Relaxed structures: Im-3m W(110) on R-3m AgScO2(01-12)

6 cells of W(110) on 2 of AgScO2(01-12), with [001] along [2-1-10]; the film is strained by +1.3% and −3.6% in the plane and +1.1% along its normal. The learned potential PET-MAD placed the film on the substrate, for up to three pairs of terminations. DFT then relaxed up to 6 Å on each side of the interface, with the rest of the substrate held and the rest of the film rigid, and the same atoms of each slab alone.

The interface (Ag14O28Sc14W36), relaxed in r2SCAN+rVV10:
92
Lattice="3.1994 0 0 0 12.9208 0 0 0 44.8" pbc="T T F"
O 3.198 3.623 7.195
O 3.198 10.083 7.195
Ag 3.199 1.649 7.775
Sc 1.601 4.682 7.785
Ag 3.199 8.11 7.775
Sc 1.601 11.142 7.785
O 0 6.079 8.22
O 0 12.54 8.22
O 1.6 4.469 9.799
O 1.6 10.929 9.799
Sc 0 5.757 10.304
Sc 0 12.217 10.304
Ag 1.601 2.486 10.381
Ag 1.601 8.947 10.381
O 1.601 0.5 10.916
O 1.601 6.96 10.916
O 0 5.272 12.375
O 0 11.732 12.375
Sc 1.6 0.061 12.966
Ag 0 3.292 12.966
Sc 1.6 6.522 12.966
Ag 0 9.752 12.966
O 0 1.311 13.557
O 0 7.772 13.557
O 1.6 6.064 15.03
O 1.6 12.525 15.03
Sc 0 0.854 15.621
Ag 1.6 4.084 15.621
Sc 0 7.314 15.621
Ag 1.6 10.544 15.621
O 1.6 2.103 16.212
O 1.6 8.564 16.212
O 0 0.396 17.685
O 0 6.856 17.685
Sc 1.6 1.646 18.276
Ag 0 4.876 18.276
Sc 1.6 8.106 18.276
Ag 0 11.336 18.276
O 0 2.896 18.867
O 0 9.356 18.867
O 1.669 1.181 20.321
O 1.531 7.642 20.321
Sc 0.09 2.427 20.911
Sc 3.11 8.887 20.911
Ag 1.635 5.68 21.092
Ag 1.565 12.14 21.093
O 1.717 3.652 21.677
O 1.483 10.113 21.677
O 0.17 1.772 22.844
O 3.031 8.232 22.844
Sc 1.803 2.844 23.579
Sc 1.398 9.304 23.58
Ag 0.667 0.038 24.184
Ag 2.535 6.499 24.184
O 0.202 3.596 24.796
O 2.999 10.057 24.796
W 2.513 4.659 26.391
W 0.689 11.119 26.391
W 2.305 0.327 26.487
W 0.686 2.404 26.471
W 0.897 6.788 26.488
W 2.516 8.864 26.471
W 0.798 0.286 28.714
W 2.378 2.458 28.676
W 0.797 4.597 28.654
W 2.404 6.746 28.715
W 0.824 8.919 28.676
W 2.405 11.058 28.654
W 2.397 0.29 30.947
W 0.796 2.45 30.948
W 2.405 4.593 30.946
W 0.805 6.75 30.947
W 2.406 8.91 30.948
W 0.797 11.054 30.946
W 0.801 0.29 33.209
W 2.401 2.443 33.209
W 0.801 4.597 33.209
W 2.401 6.75 33.209
W 0.801 8.904 33.209
W 2.401 11.057 33.209
W 2.404 0.288 35.458
W 0.804 2.442 35.458
W 2.404 4.595 35.458
W 0.804 6.749 35.458
W 2.404 8.902 35.458
W 0.804 11.056 35.458
W 0.811 0.286 37.633
W 2.411 2.439 37.633
W 0.811 4.593 37.633
W 2.411 6.746 37.633
W 0.811 8.9 37.633
W 2.411 11.053 37.633

The strained slab of Im-3m W(110) alone (W36), relaxed in r2SCAN+rVV10:
36
Lattice="3.1994 0 0 0 12.9208 0 0 0 25.6" pbc="T T F"
W 2.405 0.313 7.207
W 0.805 2.467 7.207
W 2.405 4.62 7.207
W 0.805 6.774 7.207
W 2.405 8.927 7.207
W 0.805 11.081 7.207
W 0.802 0.313 9.402
W 2.402 2.466 9.403
W 0.802 4.62 9.402
W 2.402 6.773 9.403
W 0.802 8.927 9.403
W 2.402 11.08 9.402
W 2.4 0.313 11.672
W 0.801 2.466 11.672
W 2.4 4.62 11.672
W 0.801 6.773 11.672
W 2.401 8.927 11.672
W 0.801 11.081 11.672
W 0.799 0.313 13.931
W 2.399 2.467 13.931
W 0.799 4.62 13.931
W 2.399 6.774 13.931
W 0.799 8.927 13.931
W 2.399 11.081 13.931
W 2.402 0.312 16.179
W 0.802 2.465 16.179
W 2.402 4.619 16.179
W 0.802 6.772 16.179
W 2.402 8.926 16.179
W 0.802 11.079 16.179
W 0.809 0.309 18.355
W 2.409 2.463 18.355
W 0.809 4.616 18.355
W 2.409 6.77 18.355
W 0.809 8.923 18.355
W 2.409 11.077 18.355
